Relaxed structures from a DFT study of an adlayer of atomic I on Ni/Si-terminated NiSi(111)

They can include metastable forms and reference structures, such as a clean host or a free molecule. Learned potentials proposed many of the starting structures, and made any amorphous part.

A slab (I5Ni42Si48), relaxed in rev-vdW-DF2 with the first 51 atoms held:
95
Lattice="12.2077 0 0 -3.6401 9.4845 0 0 0 25" pbc="T T F"
Si 10.925 0.632 6
Si 5.643 3.794 6
Si 0.36 6.955 6
Ni 10.224 2.833 6.214
Ni 4.942 5.995 6.214
Ni -0.341 9.156 6.214
Si 5.426 0.475 6.349
Si 0.144 3.637 6.349
Si 7.069 6.798 6.349
Si 1.746 1.488 6.425
Si 8.671 4.65 6.425
Si 3.389 7.811 6.425
Ni 3.874 2.291 6.56
Ni -1.409 5.453 6.56
Ni 5.516 8.614 6.56
Si 8.455 1.331 6.774
Si 3.172 4.492 6.774
Si -2.11 7.654 6.774
Ni 6.365 2.25 7.511
Ni 1.083 5.412 7.511
Ni 8.008 8.573 7.511
Ni -0.119 1.743 7.78
Ni 6.806 4.905 7.78
Ni 1.523 8.066 7.78
Si 9.998 2.662 8.517
Si 4.716 5.824 8.517
Si -0.567 8.985 8.517
Ni 2.372 1.702 8.731
Ni 9.297 4.863 8.731
Ni 4.015 8.025 8.731
Si 6.102 0.357 8.942
Si 4.499 2.505 8.866
Si 0.82 3.518 8.942
Si -0.783 5.667 8.866
Si 7.745 6.68 8.942
Si 6.142 8.828 8.866
Ni 8.229 1.16 9.077
Ni 2.947 4.321 9.077
Ni -2.336 7.483 9.077
Si 0.603 0.2 9.291
Si 7.528 3.361 9.291
Si 2.246 6.522 9.291
Ni 10.721 1.119 10.028
Ni 5.438 4.28 10.028
Ni 0.156 7.441 10.028
Ni 4.236 0.612 10.296
Ni -1.046 3.773 10.296
Ni 5.879 6.934 10.296
Si 2.147 1.531 11.033
Si 9.072 4.692 11.033
Si 3.789 7.854 11.033
Ni 1.438 3.723 11.22
Ni 8.362 6.9 11.203
Ni 6.699 0.58 11.283
Si 8.853 1.379 11.406
Si 5.162 2.399 11.397
Si 3.582 4.547 11.414
Si -1.701 7.676 11.4
Si 6.811 8.712 11.441
Si -0.114 5.543 11.466
Ni 2.031 6.311 11.545
Ni 7.315 3.204 11.617
Ni -3.248 9.479 11.558
Si -0.322 2.217 11.82
Si 6.614 5.406 11.791
Si 1.302 8.527 11.822
Ni 9.763 3.159 12.619
Ni -0.815 9.474 12.574
Ni 3.292 2.675 12.816
Ni -2.024 5.801 12.838
Ni 4.427 6.274 12.754
Ni 4.921 8.935 12.788
Ni 5.766 2.48 13.591
Si 1.284 3.49 13.596
Si 8.181 6.702 13.572
Si 6.546 0.24 13.651
Ni 0.456 5.738 13.686
Ni 7.37 8.878 13.66
Si 0.924 0.102 13.939
Si 2.511 6.641 13.876
Si 9.505 1.189 13.984
Ni -0.496 1.916 14.045
Si 7.879 3.032 14.038
Ni 6.464 5.053 13.983
Si -1.138 7.564 13.991
Si 4.3 4.283 14.113
Ni 1.029 8.301 14.064
Si 4.148 1.053 14.162
Si -1.079 4.177 14.19
Si 5.79 7.341 14.288
I 7.564 4.463 16.279
I -0.963 3.104 16.533
I 3.37 4.387 16.497
I 3.901 0.264 16.551
I 5.325 7.921 16.687

A slab (I5Ni42Si48), relaxed in rev-vdW-DF2 with the first 51 atoms held:
95
Lattice="12.2077 0 0 -3.6401 9.4845 0 0 0 25" pbc="T T F"
Si 10.925 0.632 6
Si 5.643 3.794 6
Si 0.36 6.955 6
Ni 10.224 2.833 6.214
Ni 4.942 5.995 6.214
Ni -0.341 9.156 6.214
Si 5.426 0.475 6.349
Si 0.144 3.637 6.349
Si 7.069 6.798 6.349
Si 1.746 1.488 6.425
Si 8.671 4.65 6.425
Si 3.389 7.811 6.425
Ni 3.874 2.291 6.56
Ni -1.409 5.453 6.56
Ni 5.516 8.614 6.56
Si 8.455 1.331 6.774
Si 3.172 4.492 6.774
Si -2.11 7.654 6.774
Ni 6.365 2.25 7.511
Ni 1.083 5.412 7.511
Ni 8.008 8.573 7.511
Ni -0.119 1.743 7.78
Ni 6.806 4.905 7.78
Ni 1.523 8.066 7.78
Si 9.998 2.662 8.517
Si 4.716 5.824 8.517
Si -0.567 8.985 8.517
Ni 2.372 1.702 8.731
Ni 9.297 4.863 8.731
Ni 4.015 8.025 8.731
Si 6.102 0.357 8.942
Si 4.499 2.505 8.866
Si 0.82 3.518 8.942
Si -0.783 5.667 8.866
Si 7.745 6.68 8.942
Si 6.142 8.828 8.866
Ni 8.229 1.16 9.077
Ni 2.947 4.321 9.077
Ni -2.336 7.483 9.077
Si 0.603 0.2 9.291
Si 7.528 3.361 9.291
Si 2.246 6.522 9.291
Ni 10.721 1.119 10.028
Ni 5.438 4.28 10.028
Ni 0.156 7.441 10.028
Ni 4.236 0.612 10.296
Ni -1.046 3.773 10.296
Ni 5.879 6.934 10.296
Si 2.147 1.531 11.033
Si 9.072 4.692 11.033
Si 3.789 7.854 11.033
Ni 1.425 3.721 11.229
Ni 8.368 6.896 11.233
Ni 6.695 0.577 11.292
Si 8.852 1.372 11.403
Si 5.172 2.397 11.403
Si 3.568 4.535 11.397
Si -1.7 7.696 11.379
Si 6.803 8.71 11.445
Si -0.128 5.543 11.485
Ni 7.317 3.203 11.617
Ni 2.008 6.323 11.569
Ni -3.258 9.475 11.572
Si -0.335 2.213 11.817
Si 6.619 5.396 11.791
Si 1.309 8.535 11.814
Ni 9.745 3.148 12.623
Ni 4.502 6.312 12.57
Ni -0.803 9.48 12.605
Ni 3.296 2.629 12.775
Ni 4.911 8.941 12.793
Ni -2.029 5.827 12.877
Ni 5.722 2.488 13.604
Si 1.293 3.452 13.598
Si 8.152 6.689 13.603
Si 6.527 0.263 13.677
Ni 0.474 5.705 13.706
Ni 7.349 8.862 13.678
Si 0.903 0.122 13.936
Si 2.632 6.468 13.881
Si 9.494 1.174 13.996
Ni -0.515 1.914 14.045
Si 7.844 2.987 14.03
Si 4.193 4.37 13.979
Ni 6.394 5.046 13.989
Si -1.188 7.624 13.987
Ni 1.102 8.228 14.048
Si -1.099 4.164 14.171
Si 4.126 1.024 14.273
Si 5.746 7.325 14.273
I 7.55 4.431 16.257
I 0.149 7.206 16.292
I -0.964 3.112 16.527
I 3.444 1.62 16.63
I 4.957 7.603 16.651

A slab (I5Ni42Si48), relaxed in rev-vdW-DF2 with the first 51 atoms held:
95
Lattice="12.2077 0 0 -3.6401 9.4845 0 0 0 25" pbc="T T F"
Si 10.925 0.632 6
Si 5.643 3.794 6
Si 0.36 6.955 6
Ni 10.224 2.833 6.214
Ni 4.942 5.995 6.214
Ni -0.341 9.156 6.214
Si 5.426 0.475 6.349
Si 0.144 3.637 6.349
Si 7.069 6.798 6.349
Si 1.746 1.488 6.425
Si 8.671 4.65 6.425
Si 3.389 7.811 6.425
Ni 3.874 2.291 6.56
Ni -1.409 5.453 6.56
Ni 5.516 8.614 6.56
Si 8.455 1.331 6.774
Si 3.172 4.492 6.774
Si -2.11 7.654 6.774
Ni 6.365 2.25 7.511
Ni 1.083 5.412 7.511
Ni 8.008 8.573 7.511
Ni -0.119 1.743 7.78
Ni 6.806 4.905 7.78
Ni 1.523 8.066 7.78
Si 9.998 2.662 8.517
Si 4.716 5.824 8.517
Si -0.567 8.985 8.517
Ni 2.372 1.702 8.731
Ni 9.297 4.863 8.731
Ni 4.015 8.025 8.731
Si 6.102 0.357 8.942
Si 4.499 2.505 8.866
Si 0.82 3.518 8.942
Si -0.783 5.667 8.866
Si 7.745 6.68 8.942
Si 6.142 8.828 8.866
Ni 8.229 1.16 9.077
Ni 2.947 4.321 9.077
Ni -2.336 7.483 9.077
Si 0.603 0.2 9.291
Si 7.528 3.361 9.291
Si 2.246 6.522 9.291
Ni 10.721 1.119 10.028
Ni 5.438 4.28 10.028
Ni 0.156 7.441 10.028
Ni 4.236 0.612 10.296
Ni -1.046 3.773 10.296
Ni 5.879 6.934 10.296
Si 2.147 1.531 11.033
Si 9.072 4.692 11.033
Si 3.789 7.854 11.033
Ni 6.704 0.56 11.243
Ni 1.439 3.739 11.206
Ni 8.354 6.91 11.255
Si 8.852 1.375 11.402
Si 3.583 4.529 11.425
Si -1.704 7.705 11.407
Si 6.816 8.72 11.411
Si 5.155 2.391 11.454
Si -0.114 5.548 11.453
Ni 2.032 6.304 11.543
Ni 0.39 0.05 11.615
Ni 7.308 3.176 11.577
Si -0.308 2.246 11.794
Si 6.609 5.387 11.772
Si 1.291 8.527 11.833
Ni 2.813 0.005 12.632
Ni 9.767 3.154 12.613
Ni 4.431 6.27 12.726
Ni -2.002 5.78 12.793
Ni 4.934 8.936 12.793
Ni 3.253 2.681 12.86
Si 6.565 0.295 13.606
Si 1.249 3.563 13.574
Si 8.174 6.567 13.636
Ni 7.361 8.813 13.607
Ni 5.785 2.532 13.651
Ni 0.448 5.738 13.681
Si 2.518 6.633 13.858
Si 9.481 1.205 13.968
Ni -0.527 1.901 13.989
Si 7.883 3.273 13.967
Ni 6.422 5.029 13.951
Si -1.087 7.508 14.002
Si -2.728 9.324 14.022
Ni 1.069 8.317 14.081
Si 4.176 1.074 14.184
Si 4.269 4.288 14.153
Si -1.154 4.184 14.281
Si 5.815 7.297 14.268
I 0.579 1.243 16.248
I 4.318 0.07 16.546
I 3.417 4.419 16.553
I 10.349 4.499 16.674
I 5.474 7.809 16.687

A slab (I5Ni42Si48), relaxed in rev-vdW-DF2 with the first 51 atoms held:
95
Lattice="12.2077 0 0 -3.6401 9.4845 0 0 0 25" pbc="T T F"
Si 10.925 0.632 6
Si 5.643 3.794 6
Si 0.36 6.955 6
Ni 10.224 2.833 6.214
Ni 4.942 5.995 6.214
Ni -0.341 9.156 6.214
Si 5.426 0.475 6.349
Si 0.144 3.637 6.349
Si 7.069 6.798 6.349
Si 1.746 1.488 6.425
Si 8.671 4.65 6.425
Si 3.389 7.811 6.425
Ni 3.874 2.291 6.56
Ni -1.409 5.453 6.56
Ni 5.516 8.614 6.56
Si 8.455 1.331 6.774
Si 3.172 4.492 6.774
Si -2.11 7.654 6.774
Ni 6.365 2.25 7.511
Ni 1.083 5.412 7.511
Ni 8.008 8.573 7.511
Ni -0.119 1.743 7.78
Ni 6.806 4.905 7.78
Ni 1.523 8.066 7.78
Si 9.998 2.662 8.517
Si 4.716 5.824 8.517
Si -0.567 8.985 8.517
Ni 2.372 1.702 8.731
Ni 9.297 4.863 8.731
Ni 4.015 8.025 8.731
Si 6.102 0.357 8.942
Si 4.499 2.505 8.866
Si 0.82 3.518 8.942
Si -0.783 5.667 8.866
Si 7.745 6.68 8.942
Si 6.142 8.828 8.866
Ni 8.229 1.16 9.077
Ni 2.947 4.321 9.077
Ni -2.336 7.483 9.077
Si 0.603 0.2 9.291
Si 7.528 3.361 9.291
Si 2.246 6.522 9.291
Ni 10.721 1.119 10.028
Ni 5.438 4.28 10.028
Ni 0.156 7.441 10.028
Ni 4.236 0.612 10.296
Ni -1.046 3.773 10.296
Ni 5.879 6.934 10.296
Si 2.147 1.531 11.033
Si 9.072 4.692 11.033
Si 3.789 7.854 11.033
Ni 6.72 0.576 11.245
Ni 1.437 3.731 11.205
Ni 8.363 6.915 11.244
Si 8.864 1.396 11.416
Si 5.165 2.389 11.428
Si 3.579 4.52 11.411
Si -1.707 7.694 11.408
Si 6.818 8.719 11.408
Si -0.116 5.543 11.451
Ni 0.385 0.047 11.629
Ni 7.305 3.206 11.623
Ni 2.034 6.314 11.553
Si -0.329 2.241 11.797
Si 6.615 5.402 11.791
Si 1.313 8.534 11.813
Ni 4.484 6.312 12.587
Ni -0.817 9.471 12.614
Ni 9.746 3.167 12.674
Ni 3.262 2.634 12.841
Ni -2.01 5.771 12.819
Ni 4.943 8.932 12.774
Si 6.57 0.269 13.599
Ni 5.716 2.5 13.635
Si 1.266 3.543 13.564
Si 8.179 6.62 13.609
Ni 7.356 8.81 13.633
Ni 0.466 5.728 13.654
Si 2.591 6.433 13.938
Si 9.51 1.165 14.002
Ni -0.502 1.89 13.998
Si 7.849 2.994 14.035
Si 4.172 4.405 13.987
Ni 6.396 5.023 13.988
Si -1.062 7.503 13.991
Ni 1.142 8.225 14.042
Si -2.713 9.305 14.03
Si 4.176 0.985 14.176
Si -1.096 4.174 14.286
Si 5.765 7.302 14.264
I 0.637 1.234 16.26
I 7.304 4.242 16.327
I 0.702 9.458 16.537
I 5.015 7.646 16.643
I -1.093 4.783 16.739

A slab (I6Ni42Si48), relaxed in rev-vdW-DF2 with the first 51 atoms held:
96
Lattice="12.2077 0 0 -3.6401 9.4845 0 0 0 25" pbc="T T F"
Si 10.925 0.632 6
Si 5.643 3.794 6
Si 0.36 6.955 6
Ni 10.224 2.833 6.214
Ni 4.942 5.995 6.214
Ni -0.341 9.156 6.214
Si 5.426 0.475 6.349
Si 0.144 3.637 6.349
Si 7.069 6.798 6.349
Si 1.746 1.488 6.425
Si 8.671 4.65 6.425
Si 3.389 7.811 6.425
Ni 3.874 2.291 6.56
Ni -1.409 5.453 6.56
Ni 5.516 8.614 6.56
Si 8.455 1.331 6.774
Si 3.172 4.492 6.774
Si -2.11 7.654 6.774
Ni 6.365 2.25 7.511
Ni 1.083 5.412 7.511
Ni 8.008 8.573 7.511
Ni -0.119 1.743 7.78
Ni 6.806 4.905 7.78
Ni 1.523 8.066 7.78
Si 9.998 2.662 8.517
Si 4.716 5.824 8.517
Si -0.567 8.985 8.517
Ni 2.372 1.702 8.731
Ni 9.297 4.863 8.731
Ni 4.015 8.025 8.731
Si 6.102 0.357 8.942
Si 4.499 2.505 8.866
Si 0.82 3.518 8.942
Si -0.783 5.667 8.866
Si 7.745 6.68 8.942
Si 6.142 8.828 8.866
Ni 8.229 1.16 9.077
Ni 2.947 4.321 9.077
Ni -2.336 7.483 9.077
Si 0.603 0.2 9.291
Si 7.528 3.361 9.291
Si 2.246 6.522 9.291
Ni 10.721 1.119 10.028
Ni 5.438 4.28 10.028
Ni 0.156 7.441 10.028
Ni 4.236 0.612 10.296
Ni -1.046 3.773 10.296
Ni 5.879 6.934 10.296
Si 2.147 1.531 11.033
Si 9.072 4.692 11.033
Si 3.789 7.854 11.033
Ni 6.723 0.593 11.228
Ni 8.366 6.897 11.19
Ni 1.424 3.741 11.264
Si 8.861 1.379 11.406
Si 5.172 2.398 11.405
Si 3.576 4.557 11.413
Si -0.128 5.558 11.405
Si -1.704 7.699 11.416
Si 6.812 8.704 11.456
Ni -3.248 9.47 11.536
Ni 7.309 3.213 11.615
Ni 2.028 6.369 11.613
Si -0.353 2.206 11.83
Si 6.604 5.409 11.801
Si 1.33 8.567 11.794
Ni 9.731 3.163 12.625
Ni 4.472 6.333 12.67
Ni -0.85 9.432 12.736
Ni 3.292 2.605 12.774
Ni -2.02 5.831 12.833
Ni 4.92 8.938 12.815
Si 8.189 6.726 13.546
Si 6.542 0.313 13.586
Ni 5.708 2.503 13.616
Si 1.277 3.421 13.613
Ni 0.471 5.647 13.588
Ni 7.393 8.922 13.656
Si 0.887 0.334 13.857
Si 9.464 1.191 14.001
Si 7.832 3.011 14.023
Si 4.215 4.338 13.987
Ni 6.412 5.068 14.003
Si 2.583 6.188 14.045
Ni 1.165 8.185 13.989
Ni -0.587 1.989 14.082
Si -1.014 7.451 14.104
Si -1.129 4.221 14.179
Si 4.149 0.991 14.284
Si 5.836 7.353 14.295
I 7.48 4.361 16.271
I 2.088 7.459 16.327
I -0.976 3.224 16.545
I -1.955 7.571 16.482
I 3.672 1.597 16.672
I 5.873 7.979 16.745

A slab (I6Ni42Si48), relaxed in rev-vdW-DF2 with the first 51 atoms held:
96
Lattice="12.2077 0 0 -3.6401 9.4845 0 0 0 25" pbc="T T F"
Si 10.925 0.632 6
Si 5.643 3.794 6
Si 0.36 6.955 6
Ni 10.224 2.833 6.214
Ni 4.942 5.995 6.214
Ni -0.341 9.156 6.214
Si 5.426 0.475 6.349
Si 0.144 3.637 6.349
Si 7.069 6.798 6.349
Si 1.746 1.488 6.425
Si 8.671 4.65 6.425
Si 3.389 7.811 6.425
Ni 3.874 2.291 6.56
Ni -1.409 5.453 6.56
Ni 5.516 8.614 6.56
Si 8.455 1.331 6.774
Si 3.172 4.492 6.774
Si -2.11 7.654 6.774
Ni 6.365 2.25 7.511
Ni 1.083 5.412 7.511
Ni 8.008 8.573 7.511
Ni -0.119 1.743 7.78
Ni 6.806 4.905 7.78
Ni 1.523 8.066 7.78
Si 9.998 2.662 8.517
Si 4.716 5.824 8.517
Si -0.567 8.985 8.517
Ni 2.372 1.702 8.731
Ni 9.297 4.863 8.731
Ni 4.015 8.025 8.731
Si 6.102 0.357 8.942
Si 4.499 2.505 8.866
Si 0.82 3.518 8.942
Si -0.783 5.667 8.866
Si 7.745 6.68 8.942
Si 6.142 8.828 8.866
Ni 8.229 1.16 9.077
Ni 2.947 4.321 9.077
Ni -2.336 7.483 9.077
Si 0.603 0.2 9.291
Si 7.528 3.361 9.291
Si 2.246 6.522 9.291
Ni 10.721 1.119 10.028
Ni 5.438 4.28 10.028
Ni 0.156 7.441 10.028
Ni 4.236 0.612 10.296
Ni -1.046 3.773 10.296
Ni 5.879 6.934 10.296
Si 2.147 1.531 11.033
Si 9.072 4.692 11.033
Si 3.789 7.854 11.033
Ni 6.727 0.582 11.191
Ni 8.353 6.883 11.231
Ni 1.423 3.748 11.258
Si 8.87 1.371 11.418
Si 5.174 2.39 11.448
Si 3.575 4.547 11.403
Si -0.122 5.561 11.401
Si -1.709 7.703 11.419
Si 6.804 8.712 11.446
Ni 7.324 3.149 11.538
Ni -3.249 9.481 11.549
Ni 2.03 6.369 11.607
Si -0.327 2.214 11.781
Si 6.578 5.372 11.833
Si 1.347 8.573 11.791
Ni 4.464 6.337 12.626
Ni 9.696 3.122 12.723
Ni -0.837 9.444 12.738
Ni 3.281 2.615 12.789
Ni -1.99 5.809 12.822
Ni 4.907 9.003 12.837
Si 6.546 0.399 13.558
Si 1.245 3.405 13.626
Ni 0.467 5.647 13.588
Si 8.195 6.623 13.595
Ni 7.43 8.891 13.64
Ni 5.737 2.588 13.66
Si 0.911 0.329 13.902
Si 7.794 3.488 13.866
Ni -0.591 1.951 13.978
Si 4.186 4.359 13.985
Si 2.574 6.208 14.03
Ni 1.19 8.227 13.988
Ni 6.34 5.161 14.079
Si -0.976 7.458 14.052
Si 9.502 1.121 14.158
Si 5.836 7.41 14.184
Si 4.172 1.03 14.292
Si -1.119 4.191 14.251
I 2.136 7.514 16.31
I -2.052 7.89 16.379
I 8.525 1.159 16.527
I 5.922 6.365 16.533
I 3.806 1.673 16.694
I -1.209 4.14 16.734

A slab (I6Ni42Si48), relaxed in rev-vdW-DF2 with the first 51 atoms held:
96
Lattice="12.2077 0 0 -3.6401 9.4845 0 0 0 25" pbc="T T F"
Si 10.925 0.632 6
Si 5.643 3.794 6
Si 0.36 6.955 6
Ni 10.224 2.833 6.214
Ni 4.942 5.995 6.214
Ni -0.341 9.156 6.214
Si 5.426 0.475 6.349
Si 0.144 3.637 6.349
Si 7.069 6.798 6.349
Si 1.746 1.488 6.425
Si 8.671 4.65 6.425
Si 3.389 7.811 6.425
Ni 3.874 2.291 6.56
Ni -1.409 5.453 6.56
Ni 5.516 8.614 6.56
Si 8.455 1.331 6.774
Si 3.172 4.492 6.774
Si -2.11 7.654 6.774
Ni 6.365 2.25 7.511
Ni 1.083 5.412 7.511
Ni 8.008 8.573 7.511
Ni -0.119 1.743 7.78
Ni 6.806 4.905 7.78
Ni 1.523 8.066 7.78
Si 9.998 2.662 8.517
Si 4.716 5.824 8.517
Si -0.567 8.985 8.517
Ni 2.372 1.702 8.731
Ni 9.297 4.863 8.731
Ni 4.015 8.025 8.731
Si 6.102 0.357 8.942
Si 4.499 2.505 8.866
Si 0.82 3.518 8.942
Si -0.783 5.667 8.866
Si 7.745 6.68 8.942
Si 6.142 8.828 8.866
Ni 8.229 1.16 9.077
Ni 2.947 4.321 9.077
Ni -2.336 7.483 9.077
Si 0.603 0.2 9.291
Si 7.528 3.361 9.291
Si 2.246 6.522 9.291
Ni 10.721 1.119 10.028
Ni 5.438 4.28 10.028
Ni 0.156 7.441 10.028
Ni 4.236 0.612 10.296
Ni -1.046 3.773 10.296
Ni 5.879 6.934 10.296
Si 2.147 1.531 11.033
Si 9.072 4.692 11.033
Si 3.789 7.854 11.033
Ni 6.736 0.579 11.205
Ni 8.358 6.887 11.213
Ni 1.404 3.737 11.313
Si 8.871 1.381 11.365
Si 5.165 2.389 11.435
Si 3.563 4.535 11.4
Si -0.119 5.56 11.398
Si -1.713 7.704 11.403
Si 6.807 8.702 11.476
Ni 7.313 3.16 11.556
Ni 2.033 6.361 11.62
Ni -3.264 9.477 11.572
Si -0.352 2.212 11.816
Si 6.602 5.382 11.814
Si 1.354 8.567 11.778
Ni 9.758 3.167 12.605
Ni 4.472 6.314 12.611
Ni -0.815 9.449 12.692
Ni 3.27 2.615 12.797
Ni -1.981 5.801 12.804
Ni 4.914 8.989 12.847
Si 6.544 0.391 13.563
Ni 5.726 2.57 13.639
Ni 0.472 5.614 13.601
Si 8.207 6.609 13.577
Si 1.24 3.401 13.698
Ni 7.405 8.898 13.703
Si 0.961 0.364 13.876
Si 7.833 3.332 13.931
Si 9.311 1.319 13.963
Si 4.202 4.349 13.984
Ni 6.393 5.085 14.039
Si 2.58 6.181 14.041
Si -0.929 7.445 13.967
Ni 1.214 8.22 13.98
Ni -0.614 1.948 14.064
Si 5.841 7.337 14.158
Si 4.181 1.021 14.274
Si -1.175 4.211 14.297
I 10.584 0.805 16.247
I -2.074 8.226 16.225
I 2.231 7.598 16.305
I 5.952 6.234 16.507
I 3.937 1.752 16.684
I 10.317 4.552 16.69

A slab (I6Ni42Si48), relaxed in rev-vdW-DF2 with the first 51 atoms held:
96
Lattice="12.2077 0 0 -3.6401 9.4845 0 0 0 25" pbc="T T F"
Si 10.925 0.632 6
Si 5.643 3.794 6
Si 0.36 6.955 6
Ni 10.224 2.833 6.214
Ni 4.942 5.995 6.214
Ni -0.341 9.156 6.214
Si 5.426 0.475 6.349
Si 0.144 3.637 6.349
Si 7.069 6.798 6.349
Si 1.746 1.488 6.425
Si 8.671 4.65 6.425
Si 3.389 7.811 6.425
Ni 3.874 2.291 6.56
Ni -1.409 5.453 6.56
Ni 5.516 8.614 6.56
Si 8.455 1.331 6.774
Si 3.172 4.492 6.774
Si -2.11 7.654 6.774
Ni 6.365 2.25 7.511
Ni 1.083 5.412 7.511
Ni 8.008 8.573 7.511
Ni -0.119 1.743 7.78
Ni 6.806 4.905 7.78
Ni 1.523 8.066 7.78
Si 9.998 2.662 8.517
Si 4.716 5.824 8.517
Si -0.567 8.985 8.517
Ni 2.372 1.702 8.731
Ni 9.297 4.863 8.731
Ni 4.015 8.025 8.731
Si 6.102 0.357 8.942
Si 4.499 2.505 8.866
Si 0.82 3.518 8.942
Si -0.783 5.667 8.866
Si 7.745 6.68 8.942
Si 6.142 8.828 8.866
Ni 8.229 1.16 9.077
Ni 2.947 4.321 9.077
Ni -2.336 7.483 9.077
Si 0.603 0.2 9.291
Si 7.528 3.361 9.291
Si 2.246 6.522 9.291
Ni 10.721 1.119 10.028
Ni 5.438 4.28 10.028
Ni 0.156 7.441 10.028
Ni 4.236 0.612 10.296
Ni -1.046 3.773 10.296
Ni 5.879 6.934 10.296
Si 2.147 1.531 11.033
Si 9.072 4.692 11.033
Si 3.789 7.854 11.033
Ni 1.428 3.721 11.231
Ni 8.369 6.905 11.191
Ni 6.706 0.587 11.258
Si 8.857 1.386 11.403
Si 5.16 2.399 11.401
Si 3.573 4.542 11.418
Si -0.121 5.551 11.445
Si -1.695 7.694 11.418
Si 6.817 8.713 11.448
Ni 2.034 6.32 11.549
Ni -3.241 9.472 11.539
Ni 7.313 3.207 11.607
Si -0.347 2.21 11.833
Si 6.63 5.411 11.79
Si 1.316 8.537 11.781
Ni 9.747 3.175 12.626
Ni 4.446 6.283 12.738
Ni -0.869 9.445 12.723
Ni 3.293 2.647 12.822
Ni -2.018 5.841 12.837
Ni 4.923 8.938 12.788
Si 6.528 0.243 13.626
Ni 5.75 2.486 13.588
Si 1.27 3.462 13.595
Ni 0.506 5.729 13.639
Si 8.189 6.722 13.558
Ni 7.38 8.91 13.659
Si 0.869 0.326 13.866
Si 2.554 6.65 13.902
Si 9.468 1.198 13.985
Si 7.857 3.048 14.029
Ni 6.472 5.067 13.988
Ni 1.053 8.273 13.977
Ni -0.585 1.999 14.078
Si 4.307 4.296 14.052
Si -1.088 4.249 14.184
Si -1.063 7.444 14.158
Si 4.165 1.029 14.252
Si 5.814 7.353 14.293
I 7.419 4.352 16.311
I 3.232 4.727 16.379
I -1.004 3.203 16.532
I -2.04 7.479 16.527
I 4.076 0.975 16.735
I 5.447 7.997 16.694

A slab (I7Ni42Si48), relaxed in rev-vdW-DF2 with the first 51 atoms held:
97
Lattice="12.2077 0 0 -3.6401 9.4845 0 0 0 25" pbc="T T F"
Si 10.925 0.632 6
Si 5.643 3.794 6
Si 0.36 6.955 6
Ni 10.224 2.833 6.214
Ni 4.942 5.995 6.214
Ni -0.341 9.156 6.214
Si 5.426 0.475 6.349
Si 0.144 3.637 6.349
Si 7.069 6.798 6.349
Si 1.746 1.488 6.425
Si 8.671 4.65 6.425
Si 3.389 7.811 6.425
Ni 3.874 2.291 6.56
Ni -1.409 5.453 6.56
Ni 5.516 8.614 6.56
Si 8.455 1.331 6.774
Si 3.172 4.492 6.774
Si -2.11 7.654 6.774
Ni 6.365 2.25 7.511
Ni 1.083 5.412 7.511
Ni 8.008 8.573 7.511
Ni -0.119 1.743 7.78
Ni 6.806 4.905 7.78
Ni 1.523 8.066 7.78
Si 9.998 2.662 8.517
Si 4.716 5.824 8.517
Si -0.567 8.985 8.517
Ni 2.372 1.702 8.731
Ni 9.297 4.863 8.731
Ni 4.015 8.025 8.731
Si 6.102 0.357 8.942
Si 4.499 2.505 8.866
Si 0.82 3.518 8.942
Si -0.783 5.667 8.866
Si 7.745 6.68 8.942
Si 6.142 8.828 8.866
Ni 8.229 1.16 9.077
Ni 2.947 4.321 9.077
Ni -2.336 7.483 9.077
Si 0.603 0.2 9.291
Si 7.528 3.361 9.291
Si 2.246 6.522 9.291
Ni 10.721 1.119 10.028
Ni 5.438 4.28 10.028
Ni 0.156 7.441 10.028
Ni 4.236 0.612 10.296
Ni -1.046 3.773 10.296
Ni 5.879 6.934 10.296
Si 2.147 1.531 11.033
Si 9.072 4.692 11.033
Si 3.789 7.854 11.033
Ni 1.431 3.746 11.206
Ni 8.38 6.917 11.236
Ni 6.7 0.568 11.273
Si 8.856 1.398 11.415
Si 5.165 2.388 11.416
Si 3.568 4.538 11.401
Si -0.13 5.548 11.434
Si -1.7 7.724 11.384
Si 6.804 8.723 11.401
Ni 0.38 0.057 11.622
Ni 7.319 3.195 11.578
Ni 2.024 6.316 11.554
Si -0.324 2.249 11.789
Si 6.624 5.399 11.788
Si 1.281 8.543 11.828
Ni 9.749 3.171 12.672
Ni 4.435 6.299 12.688
Ni -0.815 9.483 12.654
Ni 3.282 2.642 12.83
Ni -1.996 5.774 12.844
Ni 4.914 8.958 12.778
Si 1.252 3.461 13.546
Si 6.546 0.308 13.649
Ni 5.776 2.54 13.594
Ni 0.485 5.71 13.61
Si 8.174 6.64 13.582
Ni 7.334 8.816 13.595
Si 2.566 6.712 13.873
Si 9.478 1.185 14.01
Ni -0.502 1.826 13.965
Si 7.872 3.149 14.035
Si 4.291 4.314 13.97
Ni 6.421 5.088 14
Si -1.121 7.506 14.007
Si -2.745 9.288 13.996
Ni 1.055 8.328 14.095
Si 4.175 1.097 14.302
Si -1.069 4.134 14.287
Si 5.762 7.353 14.281
I 0.673 1.031 16.249
I 2.991 5.109 16.162
I 7.272 4.598 16.354
I -0.02 7.637 16.413
I 4.49 1.754 16.741
I 5.382 8.135 16.657
I -1.328 4.121 16.793
